Relaxed structures from a DFT study of interstitial O near the interface of amorphous SiO2 on amorphous InGaZnO4

They can include metastable forms and reference structures, such as a clean host or a free molecule. Learned potentials proposed many of the starting structures, and made any amorphous part.

A periodic cell (Ga20In20O151Si35Zn20, charge -2), relaxed in r2SCAN:
246
Lattice="11 0 0 0 11 0 0 0 26.3236" pbc="T T T"
O 7.661 9.985 0.036
O 5.662 1.718 0.295
O 4.394 4.083 0.338
O 4.498 10.003 0.28
O 6.823 4.284 0.363
Zn 9.429 1.903 0.554
Zn 0.389 5.78 0.587
O 1.516 7.416 0.569
O 2.064 2.444 0.658
O 1.891 10.313 0.823
Ga 6.694 0.38 0.932
In 5.45 5.853 0.953
O 9.516 6.096 1.065
O 6.644 7.54 1.169
O 9.998 9.135 1.182
O 8.176 1.018 1.699
Zn 3.046 3.949 1.849
In 8.631 7.691 1.919
Ga 0.91 8.82 1.858
O 9.468 3.314 1.957
In 1.922 1.011 2.166
O 1.217 4.84 2.199
Zn 4.482 9.47 2.372
O 5.995 10.717 2.506
O 4.416 5.462 2.729
O 2.683 8.508 2.836
Ga 10.906 3.709 2.929
Zn 8.054 2.415 2.994
O 10.965 7.589 3.098
O 6.208 2.932 3.245
O 0.712 10.356 3.184
O 3.473 0.001 3.275
O 3.292 2.613 3.282
O 0.71 2.162 3.545
Zn 3.756 7.079 3.726
O 8.202 8.679 3.712
Ga 5.667 4.575 3.826
Zn 7.479 10.483 3.785
In 5.089 1.269 3.855
O 7.12 5.721 3.904
Zn 0.893 6.067 3.855
Ga 2.259 9.898 4.149
O 5.174 8.317 4.199
O 8.636 0.974 4.357
O 10.46 4.644 4.516
In 10.693 0.694 4.737
Zn 6.862 7.497 4.824
In 9.995 8.284 4.815
O 2.479 6.253 4.933
Ga 2.512 2.299 4.958
O 6.189 0.042 5.286
In 8.495 5 5.337
O 1.823 0.616 5.402
O 4.856 4.73 5.487
O 4.254 2.007 5.728
O 2.679 9.08 5.713
O 7.31 3.344 5.827
O 10.664 9.907 5.842
O 8.648 7.026 5.881
Zn 5.089 9.387 5.856
O 0.232 7.089 6.127
O 1.923 3.629 6.157
Ga 3.192 5.037 6.248
In 7.909 1.364 6.349
O 10.179 1.981 6.361
Zn 10.952 3.757 6.35
Ga 1.948 7.583 6.496
Ga 5.69 3.666 6.804
O 6.243 8.005 6.897
In 2.001 10.553 7.24
Ga 4.523 1.017 7.282
O 9.481 4.851 7.325
O 3.01 6.416 7.453
Ga 10.012 6.717 7.501
O 4.339 10.209 7.508
O 8.194 10.597 7.46
O 6.072 1.889 7.675
Zn 10.056 9.945 7.689
O 6.563 5.023 7.85
Ga 7.543 8.913 7.808
O 4.016 3.965 7.886
O 2.878 1.291 8.148
O 1.649 8.695 8.209
Zn 10.376 1.747 8.342
O 9.233 8.221 8.308
Ga 2.47 3.035 8.449
Zn 5.716 6.734 8.391
O 0.369 0.097 8.496
O 8.485 2.256 8.474
Ga 8.002 4.07 8.591
O 0.636 3.329 8.707
O 0.349 6.259 8.821
In 2.315 6.994 9.395
Ga 6.779 1.475 9.454
O 4.378 7.679 9.505
O 6.847 9.104 9.526
Ga 10.815 4.727 9.637
In 4.762 9.674 9.642
Zn 4.889 4.173 9.793
O 5.109 0.683 9.938
O 6.646 3.317 9.965
O 8.979 4.878 9.972
Zn 0.998 9.669 9.966
O 3.185 3.051 10.245
O 6.316 6.165 10.49
O 3.52 5.591 10.579
In 8.402 9.592 10.785
O 2.857 10.135 10.75
O 10.354 10.293 10.819
O 7.765 0.714 10.876
In 3.258 1.137 10.991
O 1.431 8.005 11.108
Ga 7.961 5.859 11.23
O 0.589 4.972 11.311
Ga 4.797 6.76 11.341
O 9.842 2.523 11.391
Zn 2.423 4.278 11.523
O 9.026 7.299 11.637
Ga 10.627 0.883 11.75
In 7.801 2.726 11.764
O 1.329 1.572 11.953
O 4.755 8.484 12.098
In 0.171 6.893 12.329
O 5.782 2.509 12.4
Zn 10.659 3.812 12.6
O 7.647 4.672 12.61
In 2.712 8.94 12.717
O 7.558 9.44 12.698
O 3.658 1.116 13.096
O 4.584 5.705 13.098
O 9.96 0.053 13.336
Zn 7.935 0.234 13.394
O 2.2 6.856 13.412
O 2.468 4.155 13.464
Zn 8.534 7.93 13.5
Ga 5.779 9.202 13.53
Si 5.168 1.533 13.575
O 10.253 5.477 13.62
O 5.979 0.119 13.682
O 10.426 8.384 13.665
O 1.387 10.16 13.785
O 8.249 2.079 13.933
In 5.992 4.219 13.9
Si 3.129 5.612 13.906
In 1.92 1.988 13.982
Si 10.835 9.887 14.106
O 10.885 2.663 14.15
O 6.742 7.825 14.449
O 4.105 9.212 14.536
O 5.158 2.528 14.824
Si 9.466 2.506 14.935
Si 9.774 5.406 15.161
O 8.704 6.614 15.446
O 9.072 3.987 15.489
O 6.359 5.346 15.523
O 3.425 5.637 15.501
Si 7.058 6.749 15.646
O 10.299 10.004 15.646
O 2.096 1.975 15.973
O 0.081 5.569 16.089
Si 4.074 9.681 16.099
O 9.674 1.506 16.188
O 5.369 10.62 16.312
O 2.744 10.481 16.532
O 7.876 10.706 16.617
Si 9.475 10.966 16.643
Si 3.619 5.113 17.023
Si 2.478 0.974 17.147
O 4.421 3.735 17.067
O 6.697 7.396 17.085
O 4.26 8.451 17.119
Si 6.486 0.176 17.317
O 6.33 1.783 17.446
Si 0.585 5.414 17.602
O 2.126 4.93 17.652
Si 5.296 7.492 17.903
O 3.796 1.407 18.001
Si 4.966 2.522 17.953
O 4.485 6.102 17.98
O 10.002 10.668 18.134
O 1.305 0.905 18.259
O 0.477 6.897 18.254
O 10.618 4.407 18.426
O 6.341 10.552 18.809
Si 10.94 0.624 19.041
O 10.06 1.961 19.258
O 5.311 3.08 19.436
O 5.732 8.068 19.365
O 2.49 8.014 19.587
Si 10.343 3.472 19.718
Si 1.044 7.289 19.701
Si 5.761 9.594 19.968
O 4.202 9.87 20.345
O 0.039 8.312 20.443
O 3.103 4.022 20.519
O 0.248 10.941 20.462
O 9.102 4.015 20.611
O 1.219 5.943 20.568
O 0.654 3.407 20.653
Si 4.686 3.809 20.718
O 5.292 5.301 20.92
Si 3.21 8.712 20.87
Si 1.705 4.515 21.13
Si 0.485 9.606 21.327
O 6.566 9.819 21.34
O 3.928 7.535 21.724
O 2.046 9.426 21.734
O 4.945 2.91 22.03
Si 4.92 6.323 22.126
Si 8.755 3.864 22.191
O 7.543 2.825 22.39
O 6.304 6.943 22.601
O 1.774 4.672 22.728
O 10.647 9.67 22.675
O 8.323 5.271 22.838
O 8.736 7.839 22.82
Si 6.62 10.317 22.909
Si 6.112 2.417 23.038
O 10.098 3.416 22.966
O 6.022 0.813 23.102
O 8.212 10.409 23.234
O 4.236 5.433 23.31
Si 7.718 6.686 23.312
Si 9.3 9.233 23.42
Si 2.836 4.884 23.926
O 5.862 9.314 23.892
O 5.901 3.155 24.467
Si 10.468 3.39 24.549
O 2.945 3.42 24.631
O 0.649 2.303 24.744
O 2.311 6.105 24.869
O 7.51 6.629 24.919
O 9.615 8.985 24.974
O 2.83 0.708 25.142
O 2.663 8.919 25.055
O 10.778 4.847 25.232
O 9.055 3.033 25.306
Si 2.141 2.191 25.37
Si 2.696 7.429 25.746
In 6.034 8.592 25.763
In 8.598 5.043 25.915
Si 3.005 10.27 25.94
O 10.1 0.363 26.047
Si 5.682 3.221 26.091
O 4.263 7.221 26.188
Si 9.37 9.985 26.243

A periodic cell (Ga20In20O151Si35Zn20, charge -2), relaxed in r2SCAN:
246
Lattice="11 0 0 0 11 0 0 0 26.3236" pbc="T T T"
O 4.447 0.318 0.096
Si 9.436 10.067 0.053
O 7.799 9.99 0.169
O 9.975 0.536 0.29
O 6.808 1.786 0.275
Zn 8.853 2.025 0.316
Zn 0.55 5.823 0.519
O 1.671 7.494 0.541
O 4.616 3.571 0.632
O 1.981 2.503 0.68
Ga 6.174 0.013 0.8
O 1.987 10.406 0.819
In 5.437 5.66 0.933
O 7.161 6.901 0.964
O 10.132 9.028 1.141
O 5.606 9.245 1.147
O 9.749 5.888 1.261
Zn 3.015 3.834 1.871
Ga 0.976 8.826 1.854
O 9.167 3.018 2.021
In 8.86 7.555 2.051
In 1.9 1.014 2.17
O 1.138 4.735 2.185
O 6.566 0.451 2.57
Zn 4.454 9.2 2.556
O 4.341 5.42 2.696
Ga 10.697 3.617 2.791
O 2.595 8.434 2.925
Zn 7.805 2.076 2.969
O 10.921 7.568 3.156
O 0.75 10.341 3.176
O 3.212 2.486 3.314
O 6.117 2.983 3.286
O 3.611 10.86 3.276
O 0.598 2.135 3.491
Ga 5.609 4.604 3.85
Zn 0.806 5.949 3.808
Zn 3.662 6.969 3.764
O 8.187 8.594 3.754
In 5.06 1.276 3.888
Zn 7.363 10.307 3.927
O 7.068 5.717 3.961
Ga 2.277 9.904 4.181
O 8.607 0.823 4.348
O 5.114 8.201 4.26
O 10.345 4.566 4.431
In 10.674 0.648 4.693
O 2.377 6.17 4.945
Zn 6.836 7.443 4.905
In 9.979 8.243 4.901
Ga 2.494 2.271 5.013
In 8.434 4.936 5.344
O 6.067 10.93 5.314
O 1.842 0.572 5.382
O 4.795 4.723 5.508
O 2.675 9.037 5.739
O 4.256 2.022 5.78
O 7.265 3.265 5.84
O 8.623 6.965 5.936
Zn 4.985 9.291 5.917
O 10.726 9.877 5.858
O 1.861 3.59 6.168
O 0.197 7.029 6.17
O 10.162 1.914 6.343
Zn 10.89 3.704 6.254
Ga 3.133 4.997 6.279
In 7.922 1.317 6.363
Ga 1.906 7.545 6.506
Ga 5.625 3.586 6.786
O 6.213 7.948 6.927
Ga 4.507 0.944 7.296
O 9.46 4.774 7.311
In 1.959 10.506 7.252
O 8.197 10.504 7.378
O 2.999 6.4 7.455
Ga 9.979 6.642 7.535
O 4.29 10.148 7.566
O 6.054 1.81 7.693
Zn 10.048 9.884 7.695
O 6.52 4.946 7.841
Ga 7.527 8.853 7.827
O 3.966 3.926 7.896
O 2.85 1.246 8.133
O 1.607 8.648 8.225
Zn 10.368 1.713 8.337
O 9.218 8.168 8.335
Zn 5.683 6.658 8.392
O 0.339 0.053 8.512
O 8.471 2.198 8.461
Ga 2.446 2.977 8.489
Ga 7.974 4.008 8.582
O 0.622 3.252 8.762
O 0.336 6.188 8.832
In 2.298 6.948 9.403
Ga 6.744 1.431 9.467
O 4.366 7.631 9.516
O 6.843 9.102 9.539
Ga 10.803 4.662 9.658
In 4.749 9.625 9.685
Zn 4.878 4.125 9.795
O 5.085 0.638 9.972
O 6.634 3.271 9.97
O 8.962 4.83 9.954
Zn 0.985 9.627 9.987
O 3.186 3 10.267
O 6.319 6.13 10.484
O 3.518 5.545 10.584
In 8.396 9.584 10.805
O 2.842 10.093 10.777
O 7.759 0.684 10.856
O 10.356 10.261 10.858
In 3.256 1.092 11.029
O 1.429 7.96 11.113
Ga 7.962 5.815 11.225
O 0.581 4.932 11.327
Ga 4.799 6.72 11.34
O 9.841 2.482 11.411
Zn 2.416 4.242 11.53
O 9.026 7.254 11.644
Ga 10.636 0.85 11.784
In 7.799 2.669 11.773
O 1.337 1.544 11.977
O 4.77 8.459 12.089
In 0.171 6.86 12.339
O 5.787 2.473 12.412
Zn 10.635 3.788 12.614
O 7.66 4.624 12.605
In 2.724 8.901 12.729
O 7.585 9.427 12.727
O 3.672 1.081 13.124
O 4.604 5.682 13.098
O 9.978 0.025 13.379
O 2.218 6.83 13.414
Zn 7.962 0.194 13.507
O 2.491 4.134 13.47
Zn 8.543 7.887 13.501
Ga 5.798 9.17 13.527
Si 5.183 1.501 13.595
O 10.26 5.452 13.635
O 6 0.091 13.705
O 10.431 8.351 13.679
O 1.403 10.112 13.794
In 6.01 4.188 13.904
Si 3.151 5.591 13.91
In 1.94 1.992 13.988
O 8.269 2.06 13.967
Si 10.855 9.847 14.13
O 10.904 2.65 14.159
O 6.743 7.769 14.426
O 4.144 9.185 14.543
O 5.188 2.498 14.841
Si 9.495 2.491 14.958
Si 9.793 5.395 15.181
O 9.11 3.971 15.524
O 6.382 5.305 15.531
O 3.451 5.623 15.503
O 8.713 6.596 15.45
Si 7.066 6.717 15.64
O 10.34 9.967 15.678
O 2.175 2.003 15.964
O 0.1 5.601 16.097
Si 4.116 9.664 16.103
O 9.73 1.484 16.198
O 5.42 10.584 16.345
O 2.793 10.489 16.498
O 7.919 10.704 16.61
Si 9.52 10.948 16.662
Si 3.634 5.103 17.03
Si 2.539 0.979 17.122
O 4.428 3.72 17.067
O 6.705 7.385 17.067
O 4.27 8.433 17.128
Si 6.537 0.16 17.341
O 6.366 1.769 17.47
Si 0.605 5.473 17.614
O 2.135 4.953 17.655
Si 5.316 7.478 17.904
O 3.844 1.39 18.005
Si 5 2.52 17.959
O 4.511 6.085 17.984
O 1.347 0.906 18.2
O 0.528 6.972 18.236
O 10.037 10.679 18.161
O 10.618 4.501 18.454
O 6.449 10.528 18.834
Si 10.999 0.666 19.011
O 10.141 2.015 19.19
O 5.327 3.114 19.431
O 5.779 8.044 19.358
O 2.548 8.074 19.567
Si 10.347 3.516 19.712
Si 1.087 7.378 19.685
Si 5.861 9.559 19.986
O 0.356 0.047 20.444
O 3.108 4.13 20.448
O 0.108 8.428 20.425
O 4.311 9.882 20.35
O 9.029 3.934 20.553
O 1.222 6.037 20.562
O 0.64 3.509 20.679
Si 4.678 3.859 20.695
O 5.347 5.321 20.938
Si 3.284 8.748 20.855
Si 1.723 4.609 21.109
Si 0.589 9.714 21.307
O 6.672 9.7 21.364
O 3.949 7.545 21.711
O 2.142 9.497 21.715
O 4.856 2.933 21.999
Si 8.687 3.989 22.14
Si 4.987 6.372 22.122
O 7.429 3.046 22.514
O 8.385 5.516 22.534
O 6.349 7.089 22.538
O 1.857 4.762 22.701
O 10.783 9.846 22.664
O 6.032 0.788 22.837
O 8.844 8.089 22.758
O 10.03 3.604 22.944
Si 6.731 10.331 22.895
Si 6.015 2.385 22.987
Si 7.832 6.891 23.126
O 8.32 10.625 23.156
O 4.335 5.485 23.331
Si 9.419 9.47 23.401
Si 2.861 5.096 23.92
O 6.133 9.4 24.045
O 5.608 2.794 24.49
Si 10.425 3.695 24.517
O 2.384 6.46 24.675
O 7.711 6.833 24.739
O 0.542 2.568 24.756
O 2.84 3.753 24.842
O 2.489 0.897 24.953
O 9.784 9.332 24.956
O 10.8 5.161 25.117
O 3.075 9.148 25.227
O 9.036 3.377 25.304
Si 2.022 2.406 25.377
Si 2.893 7.598 25.745
In 6.439 8.335 25.802
Si 3.065 10.667 25.909
In 8.575 5.37 26.006
Si 5.884 3.036 26.071
O 6.753 4.427 26.205
O 4.402 7.1 26.166

A periodic cell (Ga20In20O151Si35Zn20), relaxed in r2SCAN:
246
Lattice="11 0 0 0 11 0 0 0 26.3236" pbc="T T T"
O 6.825 4.627 0.005
O 7.632 10.011 0.107
Si 9.329 10.111 0.063
O 9.764 0.59 0.376
O 6.734 1.937 0.391
Zn 0.487 5.763 0.548
O 1.599 7.473 0.493
Zn 8.844 2.181 0.61
O 4.619 3.739 0.556
Ga 6.313 0.193 0.73
O 2.155 2.5 0.742
O 2.168 10.419 0.816
In 5.27 5.797 0.94
O 9.579 6.034 0.941
O 6.839 7.506 0.973
O 10.063 9.098 1.135
Ga 0.983 8.724 1.899
Zn 2.95 3.848 2.029
In 8.864 7.588 1.968
O 5.809 7.634 2.064
In 1.933 0.974 2.222
O 9.025 3.252 2.191
O 1.041 4.741 2.198
O 6.137 10.822 2.491
O 4.229 5.319 2.715
Zn 4.792 9.262 2.739
Ga 10.676 3.606 2.872
O 2.657 8.365 2.874
O 10.897 7.486 3.081
O 0.785 10.245 3.138
O 5.99 2.803 3.177
O 0.438 2.003 3.291
O 3.606 10.807 3.311
O 3.136 2.45 3.447
Zn 7.855 2.485 3.493
O 8.166 8.539 3.659
Ga 5.541 4.468 3.793
Zn 3.661 6.946 3.789
O 7.006 5.574 3.918
Zn 0.779 5.914 3.912
Zn 7.468 10.301 3.865
In 5.061 1.142 4.024
Ga 2.303 9.783 4.144
O 8.592 0.839 4.242
O 5.069 8.175 4.444
O 10.354 4.525 4.509
In 10.677 0.614 4.664
Zn 6.81 7.37 4.823
In 9.934 8.177 4.851
O 2.384 6.108 4.964
Ga 2.589 2.187 5.204
O 6.224 10.853 5.302
O 1.774 0.545 5.39
In 8.383 4.926 5.407
O 4.757 4.549 5.46
O 7.295 3.122 5.587
O 2.586 8.997 5.74
O 8.543 6.953 5.84
O 10.522 9.86 5.783
O 4.288 1.855 5.927
O 0.169 6.99 6.124
Zn 5.083 9.293 6.061
O 10.129 1.857 6.321
O 1.876 3.537 6.286
Zn 10.877 3.652 6.33
Ga 3.16 4.966 6.308
In 7.941 1.21 6.371
Ga 1.879 7.502 6.54
Ga 5.646 3.482 6.743
O 6.234 7.928 7.039
O 9.457 4.767 7.297
In 2.004 10.471 7.26
O 3.01 6.372 7.465
Ga 10.013 6.601 7.55
O 6.151 1.808 7.628
O 4.245 10.13 7.602
O 8.166 10.515 7.565
Ga 4.521 0.95 7.698
O 6.606 4.886 7.66
Zn 10.041 9.828 7.674
O 4.014 3.885 7.912
Ga 7.53 8.823 7.953
O 2.754 1.253 8.21
O 1.562 8.602 8.203
Zn 10.377 1.655 8.347
O 9.233 8.109 8.298
Zn 5.691 6.588 8.404
O 8.51 2.215 8.466
Ga 2.402 3.023 8.461
O 0.335 10.992 8.472
Ga 7.969 4.014 8.614
O 0.568 3.239 8.763
O 0.372 6.134 8.801
Ga 6.853 1.444 9.414
In 2.292 6.951 9.421
O 4.353 7.616 9.516
O 5.051 0.696 9.704
Ga 10.782 4.652 9.684
O 6.857 9.065 9.668
In 4.775 9.593 9.776
O 6.636 3.28 9.934
Zn 4.849 4.086 9.851
O 8.947 4.907 9.931
Zn 0.933 9.637 9.985
O 3.137 3.026 10.255
O 6.278 6.08 10.434
O 3.484 5.542 10.592
O 2.848 10.11 10.751
O 7.686 0.692 10.877
In 8.378 9.629 10.945
O 10.325 10.329 10.858
In 3.146 1.116 10.973
O 1.388 8 11.1
Ga 7.928 5.843 11.226
O 0.541 4.968 11.341
Ga 4.776 6.722 11.326
O 9.768 2.53 11.416
Zn 2.368 4.255 11.541
O 8.962 7.299 11.674
Ga 10.574 0.905 11.815
In 7.734 2.659 11.818
O 1.272 1.607 11.957
O 4.767 8.498 12.045
O 5.702 2.519 12.356
In 0.14 6.909 12.353
Zn 10.564 3.841 12.62
O 7.614 4.644 12.595
In 2.694 8.935 12.727
O 7.589 9.474 12.869
O 3.599 1.11 13.056
O 4.572 5.721 13.084
O 9.924 0.07 13.402
O 2.188 6.868 13.395
Si 5.102 1.537 13.535
O 2.457 4.169 13.472
Ga 5.757 9.196 13.528
O 5.927 0.134 13.635
O 10.228 5.507 13.645
Zn 8.514 7.884 13.568
Zn 7.906 0.214 13.742
O 10.41 8.401 13.693
O 1.37 10.179 13.754
In 5.956 4.216 13.9
Si 3.117 5.627 13.898
In 1.894 2.028 13.981
O 8.211 2.111 14.016
O 10.854 2.696 14.147
Si 10.834 9.901 14.134
O 6.619 7.736 14.396
O 4.069 9.214 14.503
O 5.096 2.526 14.788
Si 9.461 2.561 14.976
Si 9.754 5.464 15.188
O 8.646 6.658 15.405
O 9.087 4.039 15.542
O 6.36 5.285 15.548
O 3.422 5.66 15.488
Si 6.989 6.724 15.621
O 10.368 10.042 15.699
O 2.11 2.034 15.96
O 0.035 5.709 16.126
Si 4.045 9.704 16.065
O 9.719 1.565 16.219
O 5.367 10.619 16.234
O 7.89 10.78 16.426
O 2.732 10.527 16.497
Si 9.496 0.021 16.639
Si 3.587 5.127 17.013
O 6.648 7.406 17.043
Si 2.464 1.016 17.126
O 4.393 3.752 17.066
O 4.227 8.484 17.097
Si 6.502 0.201 17.198
O 6.313 1.798 17.371
O 2.087 4.954 17.625
Si 0.578 5.529 17.623
Si 4.963 2.531 17.925
Si 5.257 7.511 17.871
O 3.786 1.422 17.997
O 4.441 6.128 17.968
O 1.253 0.953 18.198
O 9.904 10.778 18.174
O 0.577 7.017 18.272
O 10.583 4.57 18.478
O 6.45 10.533 18.67
Si 10.906 0.731 19.03
O 10.059 2.091 19.278
O 5.736 8.085 19.32
O 5.366 3.085 19.405
O 2.616 8.123 19.596
Si 10.338 3.601 19.747
Si 1.169 7.398 19.711
Si 5.876 9.622 19.863
O 4.361 9.979 20.333
O 0.274 0.055 20.443
O 3.122 4.011 20.388
O 0.178 8.417 20.484
Si 4.702 3.859 20.64
O 1.354 6.044 20.564
O 0.656 3.527 20.667
O 9.125 4.158 20.694
O 5.254 5.375 20.834
Si 3.344 8.843 20.86
Si 1.785 4.58 21.065
O 6.781 9.835 21.177
Si 0.618 9.749 21.31
O 4.052 7.671 21.747
O 2.189 9.609 21.694
O 4.948 3.04 22.013
Si 5.018 6.41 22.052
Si 8.832 3.998 22.276
O 6.491 6.955 22.391
O 7.531 3.087 22.511
O 1.945 4.697 22.663
O 10.836 9.841 22.699
Si 6.77 10.413 22.705
O 6.093 0.876 22.828
O 8.898 8.066 22.809
Si 6.107 2.472 22.978
O 10.153 3.425 23.006
O 8.56 5.437 23.046
O 8.34 10.632 23.082
Si 7.857 6.911 23.206
O 4.387 5.561 23.312
Si 9.441 9.496 23.384
O 6.051 9.391 23.703
Si 2.932 5.058 23.872
O 5.789 2.926 24.505
Si 10.565 3.454 24.579
O 2.365 6.361 24.675
O 0.73 2.363 24.836
O 2.959 3.712 24.793
O 7.566 6.984 24.812
O 2.861 9.103 25.049
O 9.709 9.427 24.966
O 2.991 0.94 25.126
O 10.918 4.946 25.146
O 9.122 3.21 25.333
Si 2.241 2.382 25.445
In 6.145 8.549 25.515
In 8.672 5.296 25.613
Si 2.775 7.583 25.658
Si 3.186 10.489 25.88
Si 5.943 3.247 26.085
O 4.359 7.279 26.065
O 4.81 10.327 26.3

A periodic cell (Ga20In20O151Si35Zn20), relaxed in r2SCAN:
246
Lattice="11 0 0 0 11 0 0 0 26.3236" pbc="T T T"
O 6.824 4.627 0.005
O 7.631 10.01 0.107
Si 9.328 10.11 0.063
O 9.762 0.59 0.375
O 6.733 1.937 0.391
Zn 0.486 5.764 0.548
O 1.598 7.474 0.493
Zn 8.844 2.18 0.61
O 4.618 3.739 0.556
Ga 6.313 0.194 0.73
O 2.154 2.501 0.742
O 2.167 10.419 0.816
In 5.269 5.797 0.94
O 9.578 6.033 0.943
O 6.838 7.506 0.973
O 10.062 9.098 1.136
Ga 0.982 8.724 1.899
Zn 2.95 3.848 2.029
In 8.863 7.588 1.97
O 5.808 7.633 2.064
In 1.933 0.974 2.223
O 9.025 3.251 2.192
O 1.041 4.742 2.199
O 6.137 10.822 2.491
O 4.229 5.318 2.715
Zn 4.792 9.261 2.739
Ga 10.676 3.606 2.872
O 2.656 8.364 2.874
O 10.896 7.487 3.082
O 0.784 10.245 3.139
O 5.991 2.803 3.177
O 0.439 2.004 3.293
O 3.606 10.807 3.311
O 3.137 2.45 3.447
Zn 7.855 2.485 3.493
O 8.165 8.538 3.661
Ga 5.542 4.468 3.794
Zn 3.661 6.946 3.789
O 7.006 5.575 3.92
Zn 0.779 5.914 3.912
Zn 7.467 10.3 3.866
In 5.061 1.142 4.024
Ga 2.303 9.782 4.144
O 8.592 0.838 4.243
O 5.069 8.175 4.445
O 10.354 4.525 4.509
In 10.677 0.613 4.664
Zn 6.809 7.37 4.827
In 9.934 8.177 4.852
O 2.385 6.108 4.964
Ga 2.589 2.186 5.204
O 6.224 10.853 5.303
O 1.775 0.544 5.39
In 8.384 4.926 5.408
O 4.757 4.549 5.46
O 7.295 3.122 5.588
O 2.587 8.997 5.741
O 8.544 6.952 5.843
O 10.524 9.86 5.785
O 4.288 1.855 5.927
O 0.169 6.99 6.124
Zn 5.082 9.293 6.061
O 10.129 1.856 6.321
O 1.877 3.536 6.287
Zn 10.877 3.652 6.33
Ga 3.16 4.966 6.308
In 7.941 1.21 6.371
Ga 1.879 7.502 6.54
Ga 5.646 3.481 6.743
O 6.233 7.927 7.037
O 9.458 4.766 7.298
In 2.003 10.471 7.26
O 3.01 6.371 7.465
Ga 10.013 6.601 7.549
O 6.151 1.808 7.629
O 4.245 10.13 7.602
O 8.166 10.514 7.565
Ga 4.521 0.949 7.698
O 6.607 4.886 7.66
Zn 10.04 9.828 7.676
O 4.014 3.885 7.912
Ga 7.53 8.822 7.952
O 2.754 1.252 8.21
O 1.562 8.602 8.203
Zn 10.378 1.655 8.347
O 9.233 8.109 8.299
Zn 5.691 6.587 8.403
O 8.51 2.214 8.466
Ga 2.403 3.023 8.461
O 0.335 10.992 8.473
Ga 7.969 4.013 8.614
O 0.569 3.239 8.764
O 0.372 6.134 8.801
Ga 6.853 1.442 9.414
In 2.291 6.951 9.421
O 4.353 7.615 9.516
O 5.051 0.695 9.704
Ga 10.781 4.652 9.683
O 6.856 9.063 9.667
In 4.775 9.592 9.776
O 6.636 3.279 9.934
Zn 4.85 4.086 9.852
O 8.947 4.906 9.931
Zn 0.933 9.636 9.985
O 3.138 3.026 10.256
O 6.277 6.077 10.433
O 3.482 5.542 10.593
O 2.848 10.109 10.751
O 7.686 0.691 10.877
In 8.378 9.626 10.944
O 10.324 10.327 10.858
In 3.146 1.115 10.972
O 1.387 7.999 11.1
Ga 7.927 5.841 11.226
O 0.54 4.967 11.34
Ga 4.775 6.721 11.326
O 9.767 2.528 11.416
Zn 2.367 4.254 11.541
O 8.961 7.297 11.674
Ga 10.573 0.904 11.814
In 7.733 2.657 11.818
O 1.272 1.605 11.956
O 4.767 8.496 12.045
O 5.701 2.518 12.355
In 0.14 6.907 12.353
Zn 10.563 3.84 12.619
O 7.613 4.642 12.595
In 2.694 8.934 12.727
O 7.589 9.472 12.868
O 3.598 1.108 13.055
O 4.571 5.72 13.084
O 9.923 0.068 13.401
O 2.187 6.867 13.395
Si 5.101 1.535 13.535
O 2.457 4.168 13.471
Ga 5.756 9.194 13.528
O 5.926 0.133 13.634
O 10.228 5.505 13.645
Zn 8.514 7.882 13.568
Zn 7.906 0.212 13.74
O 10.41 8.4 13.692
O 1.369 10.177 13.754
In 5.955 4.215 13.9
Si 3.116 5.625 13.898
In 1.893 2.027 13.981
O 8.21 2.11 14.016
O 10.853 2.694 14.147
Si 10.833 9.899 14.133
O 6.619 7.735 14.396
O 4.068 9.213 14.503
O 5.095 2.524 14.788
Si 9.46 2.559 14.976
Si 9.753 5.463 15.188
O 8.645 6.657 15.405
O 9.086 4.038 15.541
O 6.359 5.284 15.548
O 3.422 5.659 15.488
Si 6.989 6.723 15.621
O 10.367 10.041 15.698
O 2.11 2.033 15.959
O 0.034 5.707 16.126
Si 4.044 9.703 16.065
O 9.718 1.563 16.219
O 5.366 10.618 16.234
O 7.89 10.779 16.427
O 2.732 10.526 16.496
Si 9.496 0.019 16.639
Si 3.587 5.126 17.013
O 6.648 7.405 17.043
Si 2.464 1.015 17.126
O 4.392 3.751 17.066
O 4.226 8.482 17.096
Si 6.502 0.201 17.198
O 6.312 1.798 17.37
O 2.087 4.953 17.625
Si 0.577 5.527 17.623
Si 4.962 2.53 17.924
Si 5.256 7.51 17.87
O 3.786 1.42 17.997
O 4.441 6.127 17.968
O 1.252 0.953 18.198
O 9.905 10.776 18.174
O 0.575 7.016 18.272
O 10.583 4.568 18.478
O 6.448 10.534 18.671
Si 10.906 0.73 19.03
O 10.059 2.09 19.278
O 5.736 8.085 19.32
O 5.365 3.084 19.405
O 2.614 8.122 19.596
Si 10.337 3.599 19.747
Si 1.167 7.397 19.71
Si 5.875 9.621 19.863
O 4.36 9.978 20.333
O 0.275 0.054 20.442
O 3.122 4.011 20.388
O 0.177 8.415 20.485
Si 4.702 3.858 20.64
O 1.353 6.042 20.562
O 0.656 3.526 20.667
O 9.125 4.157 20.694
O 5.254 5.374 20.834
Si 3.343 8.842 20.859
Si 1.784 4.579 21.065
O 6.78 9.834 21.177
Si 0.617 9.748 21.31
O 4.051 7.67 21.746
O 2.188 9.607 21.694
O 4.948 3.039 22.013
Si 5.017 6.409 22.052
Si 8.832 3.997 22.276
O 6.49 6.954 22.391
O 7.531 3.086 22.511
O 1.945 4.697 22.662
O 10.835 9.84 22.699
Si 6.769 10.412 22.705
O 6.092 0.875 22.828
O 8.898 8.066 22.809
Si 6.106 2.472 22.978
O 10.153 3.425 23.006
O 8.559 5.436 23.045
O 8.339 10.631 23.083
Si 7.856 6.911 23.206
O 4.386 5.561 23.313
Si 9.44 9.496 23.384
O 6.05 9.39 23.703
Si 2.931 5.058 23.872
O 5.788 2.925 24.505
Si 10.565 3.455 24.58
O 2.365 6.362 24.674
O 0.729 2.364 24.837
O 2.958 3.713 24.793
O 7.566 6.984 24.812
O 2.86 9.104 25.05
O 9.708 9.426 24.966
O 2.991 0.941 25.126
O 10.916 4.947 25.147
O 9.121 3.211 25.334
Si 2.24 2.383 25.445
In 6.144 8.549 25.515
In 8.671 5.296 25.614
Si 2.774 7.584 25.658
Si 3.186 10.49 25.88
Si 5.942 3.247 26.085
O 4.358 7.279 26.065
O 4.809 10.328 26.301
